Relaxed structures from a DFT study of SiH2SiH2 adsorbed on Si-terminated IrSi(011) (axes b < a < c)

They can include metastable forms and reference structures, such as a clean host or a free molecule. Learned potentials proposed many of the starting structures, and made any amorphous part.

A slab (H4Ir48Si50), relaxed in rev-vdW-DF2 with the first 48 atoms held:
102
Lattice="13.176 0 0 -5.5698 11.9409 0 0 0 25" pbc="T T F"
Si 6.923 2.416 6
Si -0.296 2.818 6
Si 2.237 5.401 6
Si 8.194 5.803 6
Si -2.449 8.386 6
Si 3.507 8.788 6
Si 6.04 11.371 6
Si -1.179 11.774 6
Ir 0.398 0.6 6.788
Ir 4.62 2.107 6.788
Ir 8.888 3.585 6.788
Ir -0.066 5.092 6.788
Ir 4.201 6.571 6.788
Ir 8.423 8.078 6.788
Ir -0.485 9.556 6.788
Ir 3.737 11.063 6.788
Ir 6.696 0.194 7.05
Ir 10.963 1.672 7.05
Ir 2.009 3.179 7.05
Ir 6.277 4.657 7.05
Ir -2.677 6.164 7.05
Ir 1.59 7.643 7.05
Ir 5.812 9.15 7.05
Ir -3.096 10.628 7.05
Si 2.703 0.961 7.837
Si 8.66 1.364 7.837
Si 11.193 3.947 7.837
Si 3.973 4.349 7.837
Si 6.506 6.932 7.837
Si -0.713 7.334 7.837
Si 1.82 9.917 7.837
Si 7.777 10.319 7.837
Si 12.434 0.724 8.916
Si 5.215 1.126 8.916
Si 7.747 3.709 8.916
Si 0.528 4.111 8.916
Si 3.061 6.694 8.916
Si 9.018 7.096 8.916
Si -1.625 9.68 8.916
Si 4.331 10.082 8.916
Ir 10.131 0.415 9.704
Ir 1.222 1.894 9.704
Ir 5.444 3.401 9.704
Ir 9.712 4.879 9.704
Ir 0.758 6.386 9.704
Ir 5.025 7.864 9.704
Ir -3.929 9.371 9.704
Ir 0.339 10.849 9.704
Ir 7.525 1.504 9.92
Ir -1.376 2.975 9.915
Ir 2.84 4.482 9.911
Ir -1.846 7.462 9.931
Ir 2.412 8.935 9.909
Ir 6.634 10.47 9.893
Ir -2.266 11.928 9.934
Ir 7.136 6.002 9.997
Si 3.509 2.273 10.725
Si 9.512 2.637 10.729
Si -1.152 5.244 10.724
Si 7.302 8.292 10.686
Si 2.627 11.218 10.723
Si -4.562 11.615 10.707
Si 4.827 5.617 10.756
Si 0.099 8.626 10.792
Si 1.458 5.429 11.836
Si -3.252 8.402 11.814
Si 0.104 2.098 11.876
Si 6.112 2.465 11.884
Si 8.567 5.019 11.873
Si 3.87 8.046 11.861
Si -0.789 11.007 11.873
Si 5.233 11.399 11.873
Ir 5.94 9.166 12.518
Ir 6.817 0.222 12.563
Ir 10.973 1.788 12.573
Ir 2.144 3.223 12.584
Ir -2.582 6.179 12.638
Ir 1.557 7.807 12.56
Ir -3.071 10.693 12.628
Ir 4.167 1.275 12.747
Ir 6.257 4.767 12.651
Ir 8.361 2.805 12.79
Ir -0.508 4.285 12.786
Ir 3.657 5.822 12.796
Ir 7.948 7.184 12.772
Ir 3.287 10.238 12.769
Ir 7.483 11.789 12.761
Ir -1.04 8.755 13.155
Si 9.086 0.571 13.403
Si 1.846 0.998 13.411
Si 4.388 3.549 13.421
Si 10.346 3.943 13.434
Si 5.613 6.992 13.441
Si 8.119 9.588 13.427
Si -0.15 6.495 13.452
Si 0.981 9.982 13.479
H -2.183 9.961 13.971
Si -2.257 7.367 14.757
Si 8.633 7.629 14.974
H 8.396 9.281 15.077
H -1.634 6.615 15.906
H 7.848 7.305 16.209

A slab (H4Ir48Si50), relaxed in rev-vdW-DF2 with the first 48 atoms held:
102
Lattice="13.176 0 0 -5.5698 11.9409 0 0 0 25" pbc="T T F"
Si 6.923 2.416 6
Si -0.296 2.818 6
Si 2.237 5.401 6
Si 8.194 5.803 6
Si -2.449 8.386 6
Si 3.507 8.788 6
Si 6.04 11.371 6
Si -1.179 11.774 6
Ir 0.398 0.6 6.788
Ir 4.62 2.107 6.788
Ir 8.888 3.585 6.788
Ir -0.066 5.092 6.788
Ir 4.201 6.571 6.788
Ir 8.423 8.078 6.788
Ir -0.485 9.556 6.788
Ir 3.737 11.063 6.788
Ir 6.696 0.194 7.05
Ir 10.963 1.672 7.05
Ir 2.009 3.179 7.05
Ir 6.277 4.657 7.05
Ir -2.677 6.164 7.05
Ir 1.59 7.643 7.05
Ir 5.812 9.15 7.05
Ir -3.096 10.628 7.05
Si 2.703 0.961 7.837
Si 8.66 1.364 7.837
Si 11.193 3.947 7.837
Si 3.973 4.349 7.837
Si 6.506 6.932 7.837
Si -0.713 7.334 7.837
Si 1.82 9.917 7.837
Si 7.777 10.319 7.837
Si 12.434 0.724 8.916
Si 5.215 1.126 8.916
Si 7.747 3.709 8.916
Si 0.528 4.111 8.916
Si 3.061 6.694 8.916
Si 9.018 7.096 8.916
Si -1.625 9.68 8.916
Si 4.331 10.082 8.916
Ir 10.131 0.415 9.704
Ir 1.222 1.894 9.704
Ir 5.444 3.401 9.704
Ir 9.712 4.879 9.704
Ir 0.758 6.386 9.704
Ir 5.025 7.864 9.704
Ir -3.929 9.371 9.704
Ir 0.339 10.849 9.704
Ir 3.318 0.013 9.933
Ir 7.519 1.48 9.941
Ir -1.39 2.977 9.909
Ir 2.842 4.484 9.904
Ir -1.84 7.485 9.919
Ir 2.427 8.945 9.913
Ir 6.65 10.468 9.926
Ir 7.107 5.965 9.985
Si -1.158 5.256 10.735
Si 4.807 5.647 10.742
Si 7.31 8.266 10.748
Si 0.147 8.627 10.746
Si 2.647 11.219 10.728
Si 3.54 2.265 10.774
Si 9.47 2.664 10.831
Si -4.542 11.605 10.757
Si 0.102 2.148 11.845
Si 6.233 2.536 11.813
Si 8.633 5.143 11.89
Si 1.505 5.522 11.868
Si 3.943 8.164 11.887
Si -3.229 8.505 11.876
Si -0.748 11.168 11.869
Si 5.258 11.489 11.869
Ir 10.997 1.897 12.599
Ir 2.183 3.265 12.554
Ir -2.477 6.296 12.572
Ir 1.655 7.855 12.624
Ir 5.972 9.289 12.626
Ir -3.062 10.816 12.61
Ir 6.814 0.407 12.825
Ir -0.425 4.354 12.801
Ir 6.355 4.776 12.799
Ir 3.74 5.886 12.829
Ir 8.001 7.325 12.789
Ir -0.967 8.893 12.803
Ir 3.297 10.366 12.825
Ir 7.485 11.837 12.819
Ir 4.121 1.296 13.164
Ir 8.476 2.985 13.223
Si 4.355 3.654 13.411
Si 10.496 4.116 13.445
Si -0.227 6.647 13.398
Si 5.683 7.082 13.441
Si 8.239 9.604 13.437
Si 0.991 10.037 13.431
Si 9.185 0.666 13.455
Si 1.77 1.098 13.454
H 4.017 0.288 14.453
Si 5.87 1.421 14.776
Si 6.786 3.608 14.843
H 8.542 2.957 14.916
H 5.794 0.719 16.1
H 6.944 4.336 16.143

A slab (H4Ir48Si50), relaxed in rev-vdW-DF2 with the first 48 atoms held:
102
Lattice="13.176 0 0 -5.5698 11.9409 0 0 0 25" pbc="T T F"
Si 6.923 2.416 6
Si -0.296 2.818 6
Si 2.237 5.401 6
Si 8.194 5.803 6
Si -2.449 8.386 6
Si 3.507 8.788 6
Si 6.04 11.371 6
Si -1.179 11.774 6
Ir 0.398 0.6 6.788
Ir 4.62 2.107 6.788
Ir 8.888 3.585 6.788
Ir -0.066 5.092 6.788
Ir 4.201 6.571 6.788
Ir 8.423 8.078 6.788
Ir -0.485 9.556 6.788
Ir 3.737 11.063 6.788
Ir 6.696 0.194 7.05
Ir 10.963 1.672 7.05
Ir 2.009 3.179 7.05
Ir 6.277 4.657 7.05
Ir -2.677 6.164 7.05
Ir 1.59 7.643 7.05
Ir 5.812 9.15 7.05
Ir -3.096 10.628 7.05
Si 2.703 0.961 7.837
Si 8.66 1.364 7.837
Si 11.193 3.947 7.837
Si 3.973 4.349 7.837
Si 6.506 6.932 7.837
Si -0.713 7.334 7.837
Si 1.82 9.917 7.837
Si 7.777 10.319 7.837
Si 12.434 0.724 8.916
Si 5.215 1.126 8.916
Si 7.747 3.709 8.916
Si 0.528 4.111 8.916
Si 3.061 6.694 8.916
Si 9.018 7.096 8.916
Si -1.625 9.68 8.916
Si 4.331 10.082 8.916
Ir 10.131 0.415 9.704
Ir 1.222 1.894 9.704
Ir 5.444 3.401 9.704
Ir 9.712 4.879 9.704
Ir 0.758 6.386 9.704
Ir 5.025 7.864 9.704
Ir -3.929 9.371 9.704
Ir 0.339 10.849 9.704
Ir 3.313 -0.001 9.92
Ir 7.523 1.505 9.911
Ir -1.372 2.978 9.915
Ir 2.841 4.488 9.911
Ir 7.104 5.965 9.903
Ir -1.851 7.471 9.905
Ir 2.422 8.948 9.946
Ir 6.646 10.463 9.916
Si 9.509 2.652 10.737
Si -1.171 5.258 10.728
Si 7.321 8.237 10.738
Si 0.114 8.636 10.72
Si 2.63 11.24 10.732
Si -4.55 11.611 10.749
Si 3.507 2.284 10.753
Si 4.772 5.65 10.814
Si 0.139 2.147 11.882
Si 6.117 2.505 11.884
Si 8.584 5.12 11.864
Si 1.503 5.473 11.851
Si 3.929 8.085 11.874
Si -3.222 8.477 11.88
Si -0.764 11.093 11.874
Si 5.276 11.46 11.882
Ir 6.259 4.849 12.543
Ir 6.855 0.294 12.585
Ir 10.991 1.861 12.587
Ir 2.192 3.287 12.592
Ir -2.537 6.247 12.572
Ir 5.971 9.23 12.58
Ir -3.063 10.808 12.601
Ir 1.649 7.794 12.663
Ir 4.201 1.326 12.784
Ir 8.363 2.881 12.787
Ir -0.474 4.336 12.783
Ir 8.011 7.311 12.802
Ir -0.978 8.845 12.806
Ir 3.325 10.299 12.771
Ir 7.51 11.849 12.818
Ir 3.688 5.883 13.167
Si 9.112 0.64 13.393
Si 1.884 1.07 13.443
Si 10.347 4.042 13.404
Si -0.307 6.608 13.376
Si 8.227 9.601 13.402
Si 0.982 10.038 13.411
Si 5.734 7.025 13.454
Si 4.518 3.529 13.635
Si 2.264 6.906 14.798
Si 3.924 4.78 15.441
H 1.12 6.146 15.44
H 2.767 7.863 15.834
H 2.804 4.275 16.291
H 5.003 5.37 16.289

A slab (H4Ir48Si50), relaxed in rev-vdW-DF2 with the first 48 atoms held:
102
Lattice="13.176 0 0 -5.5698 11.9409 0 0 0 25" pbc="T T F"
Si 6.923 2.416 6
Si -0.296 2.818 6
Si 2.237 5.401 6
Si 8.194 5.803 6
Si -2.449 8.386 6
Si 3.507 8.788 6
Si 6.04 11.371 6
Si -1.179 11.774 6
Ir 0.398 0.6 6.788
Ir 4.62 2.107 6.788
Ir 8.888 3.585 6.788
Ir -0.066 5.092 6.788
Ir 4.201 6.571 6.788
Ir 8.423 8.078 6.788
Ir -0.485 9.556 6.788
Ir 3.737 11.063 6.788
Ir 6.696 0.194 7.05
Ir 10.963 1.672 7.05
Ir 2.009 3.179 7.05
Ir 6.277 4.657 7.05
Ir -2.677 6.164 7.05
Ir 1.59 7.643 7.05
Ir 5.812 9.15 7.05
Ir -3.096 10.628 7.05
Si 2.703 0.961 7.837
Si 8.66 1.364 7.837
Si 11.193 3.947 7.837
Si 3.973 4.349 7.837
Si 6.506 6.932 7.837
Si -0.713 7.334 7.837
Si 1.82 9.917 7.837
Si 7.777 10.319 7.837
Si 12.434 0.724 8.916
Si 5.215 1.126 8.916
Si 7.747 3.709 8.916
Si 0.528 4.111 8.916
Si 3.061 6.694 8.916
Si 9.018 7.096 8.916
Si -1.625 9.68 8.916
Si 4.331 10.082 8.916
Ir 10.131 0.415 9.704
Ir 1.222 1.894 9.704
Ir 5.444 3.401 9.704
Ir 9.712 4.879 9.704
Ir 0.758 6.386 9.704
Ir 5.025 7.864 9.704
Ir -3.929 9.371 9.704
Ir 0.339 10.849 9.704
Ir 7.524 1.5 9.915
Ir -1.378 2.971 9.908
Ir 2.839 4.493 9.909
Ir 7.101 5.96 9.909
Ir -1.855 7.47 9.896
Ir 2.423 8.948 9.934
Ir 6.643 10.46 9.914
Ir -2.257 11.935 9.915
Si 3.518 2.275 10.734
Si 9.506 2.651 10.747
Si -1.165 5.26 10.72
Si 7.319 8.238 10.738
Si 0.121 8.624 10.712
Si 2.624 11.236 10.741
Si -4.55 11.604 10.742
Si 4.779 5.649 10.804
Si 0.113 2.127 11.873
Si 6.15 2.493 11.874
Si 8.582 5.115 11.872
Si 1.432 5.508 11.897
Si 3.938 8.103 11.861
Si -3.218 8.468 11.871
Si -0.76 11.088 11.881
Si 5.268 11.46 11.884
Ir -2.525 6.236 12.524
Ir 6.847 0.284 12.611
Ir 10.983 1.853 12.596
Ir 2.17 3.282 12.553
Ir 6.276 4.842 12.586
Ir 1.679 7.796 12.65
Ir 5.973 9.236 12.593
Ir -3.057 10.801 12.587
Ir -0.484 4.312 12.744
Ir 4.196 1.337 12.802
Ir 8.375 2.883 12.806
Ir 8.02 7.314 12.799
Ir -0.974 8.801 12.772
Ir 3.323 10.303 12.782
Ir 7.508 11.834 12.809
Ir 3.701 5.871 13.107
Si 9.109 0.636 13.408
Si 1.875 1.062 13.415
Si 4.438 3.596 13.419
Si 10.361 4.051 13.414
Si 5.733 7.035 13.443
Si 8.236 9.597 13.401
Si 0.966 10.01 13.408
Si -0.359 6.572 13.633
H 3.172 5.602 14.77
Si 2.45 7.165 14.815
H 3.379 8.044 15.596
Si 0.414 6.577 15.841
H -0.079 7.781 16.587
H 0.315 5.359 16.703

A slab (H4Ir48Si50), relaxed in rev-vdW-DF2 with the first 48 atoms held:
102
Lattice="13.176 0 0 -5.5698 11.9409 0 0 0 25" pbc="T T F"
Si 6.923 2.416 6
Si -0.296 2.818 6
Si 2.237 5.401 6
Si 8.194 5.803 6
Si -2.449 8.386 6
Si 3.507 8.788 6
Si 6.04 11.371 6
Si -1.179 11.774 6
Ir 0.398 0.6 6.788
Ir 4.62 2.107 6.788
Ir 8.888 3.585 6.788
Ir -0.066 5.092 6.788
Ir 4.201 6.571 6.788
Ir 8.423 8.078 6.788
Ir -0.485 9.556 6.788
Ir 3.737 11.063 6.788
Ir 6.696 0.194 7.05
Ir 10.963 1.672 7.05
Ir 2.009 3.179 7.05
Ir 6.277 4.657 7.05
Ir -2.677 6.164 7.05
Ir 1.59 7.643 7.05
Ir 5.812 9.15 7.05
Ir -3.096 10.628 7.05
Si 2.703 0.961 7.837
Si 8.66 1.364 7.837
Si 11.193 3.947 7.837
Si 3.973 4.349 7.837
Si 6.506 6.932 7.837
Si -0.713 7.334 7.837
Si 1.82 9.917 7.837
Si 7.777 10.319 7.837
Si 12.434 0.724 8.916
Si 5.215 1.126 8.916
Si 7.747 3.709 8.916
Si 0.528 4.111 8.916
Si 3.061 6.694 8.916
Si 9.018 7.096 8.916
Si -1.625 9.68 8.916
Si 4.331 10.082 8.916
Ir 10.131 0.415 9.704
Ir 1.222 1.894 9.704
Ir 5.444 3.401 9.704
Ir 9.712 4.879 9.704
Ir 0.758 6.386 9.704
Ir 5.025 7.864 9.704
Ir -3.929 9.371 9.704
Ir 0.339 10.849 9.704
Ir 7.523 1.503 9.911
Ir -1.38 2.966 9.908
Ir 2.842 4.487 9.912
Ir 2.425 8.94 9.91
Ir 6.637 10.475 9.9
Ir -2.262 11.929 9.913
Ir 7.137 6.004 9.988
Ir -1.849 7.464 9.951
Si 3.513 2.268 10.729
Si 9.512 2.635 10.733
Si -1.163 5.239 10.723
Si 7.3 8.292 10.704
Si 0.141 8.62 10.728
Si 2.627 11.227 10.734
Si -4.554 11.609 10.737
Si 4.83 5.617 10.755
Si 0.085 2.112 11.879
Si 6.11 2.477 11.883
Si 8.597 5.05 11.886
Si 1.442 5.452 11.863
Si 3.891 8.071 11.866
Si -3.265 8.424 11.864
Si -0.794 11.062 11.881
Si 5.233 11.419 11.881
Ir 6.83 0.255 12.575
Ir 10.963 1.796 12.595
Ir 2.137 3.239 12.561
Ir 6.271 4.776 12.64
Ir 1.601 7.792 12.576
Ir 5.947 9.191 12.55
Ir -3.105 10.754 12.582
Ir -2.56 6.237 12.669
Ir 4.166 1.304 12.778
Ir 8.359 2.828 12.774
Ir -0.52 4.302 12.786
Ir 3.665 5.828 12.799
Ir 7.936 7.197 12.823
Ir -1.014 8.809 12.774
Ir 3.293 10.26 12.779
Ir 7.477 11.81 12.793
Si 9.083 0.592 13.421
Si 1.845 1.023 13.408
Si 4.389 3.579 13.421
Si -0.233 6.573 13.4
Si 5.609 6.997 13.43
Si 8.167 9.574 13.357
Si 0.951 9.983 13.402
Si 10.343 3.942 13.481
Si 10.305 6.037 14.998
H 9.95 4.436 15.143
Si 8.376 7.32 15.188
H 8.895 8.684 15.619
H -1.716 6.026 15.957
H 7.305 6.984 16.181

A slab (H4Ir48Si50), relaxed in rev-vdW-DF2 with the first 48 atoms held:
102
Lattice="13.176 0 0 -5.5698 11.9409 0 0 0 25" pbc="T T F"
Si 6.923 2.416 6
Si -0.296 2.818 6
Si 2.237 5.401 6
Si 8.194 5.803 6
Si -2.449 8.386 6
Si 3.507 8.788 6
Si 6.04 11.371 6
Si -1.179 11.774 6
Ir 0.398 0.6 6.788
Ir 4.62 2.107 6.788
Ir 8.888 3.585 6.788
Ir -0.066 5.092 6.788
Ir 4.201 6.571 6.788
Ir 8.423 8.078 6.788
Ir -0.485 9.556 6.788
Ir 3.737 11.063 6.788
Ir 6.696 0.194 7.05
Ir 10.963 1.672 7.05
Ir 2.009 3.179 7.05
Ir 6.277 4.657 7.05
Ir -2.677 6.164 7.05
Ir 1.59 7.643 7.05
Ir 5.812 9.15 7.05
Ir -3.096 10.628 7.05
Si 2.703 0.961 7.837
Si 8.66 1.364 7.837
Si 11.193 3.947 7.837
Si 3.973 4.349 7.837
Si 6.506 6.932 7.837
Si -0.713 7.334 7.837
Si 1.82 9.917 7.837
Si 7.777 10.319 7.837
Si 12.434 0.724 8.916
Si 5.215 1.126 8.916
Si 7.747 3.709 8.916
Si 0.528 4.111 8.916
Si 3.061 6.694 8.916
Si 9.018 7.096 8.916
Si -1.625 9.68 8.916
Si 4.331 10.082 8.916
Ir 10.131 0.415 9.704
Ir 1.222 1.894 9.704
Ir 5.444 3.401 9.704
Ir 9.712 4.879 9.704
Ir 0.758 6.386 9.704
Ir 5.025 7.864 9.704
Ir -3.929 9.371 9.704
Ir 0.339 10.849 9.704
Ir 7.522 1.503 9.913
Ir 11.781 2.961 9.94
Ir 7.117 5.973 9.925
Ir -1.843 7.462 9.909
Ir 2.433 8.959 9.918
Ir 6.657 10.475 9.933
Ir -2.267 11.934 9.903
Ir 2.843 4.484 9.985
Si 3.527 2.265 10.742
Si 9.49 2.663 10.728
Si 4.843 5.641 10.747
Si 0.125 8.635 10.734
Si 2.628 11.243 10.745
Si -1.148 5.229 10.831
Si 7.309 8.252 10.757
Si -4.572 11.628 10.772
Si 0.104 2.245 11.812
Si -3.225 8.461 11.844
Si 6.172 2.544 11.888
Si 8.63 5.142 11.869
Si 1.453 5.518 11.89
Si 3.944 8.13 11.875
Si -0.761 11.16 11.868
Si 5.307 11.504 11.868
Ir 6.859 0.34 12.622
Ir 6.334 4.859 12.624
Ir -2.489 6.288 12.598
Ir 1.623 7.878 12.57
Ir 5.967 9.257 12.61
Ir -3.094 10.819 12.552
Ir 4.194 1.399 12.829
Ir 11.105 1.867 12.823
Ir 8.442 2.889 12.825
Ir 2.083 3.298 12.797
Ir 3.697 5.867 12.788
Ir 8.004 7.306 12.818
Ir -1.004 8.916 12.799
Ir 3.34 10.344 12.802
Ir -0.436 4.463 13.224
Ir 7.479 11.741 13.163
Si 9.117 0.66 13.43
Si 1.91 1.011 13.409
Si 4.457 3.664 13.442
Si -0.266 6.773 13.445
Si 5.662 7.046 13.437
Si 0.991 10.065 13.398
Si 10.338 4.126 13.455
Si 8.294 9.528 13.455
H 6.599 11.215 14.441
Si 12.421 1.437 14.774
Si 0.842 3.191 14.841
H -0.488 4.513 14.917
H 11.818 1.071 16.098
H 1.437 3.639 16.141
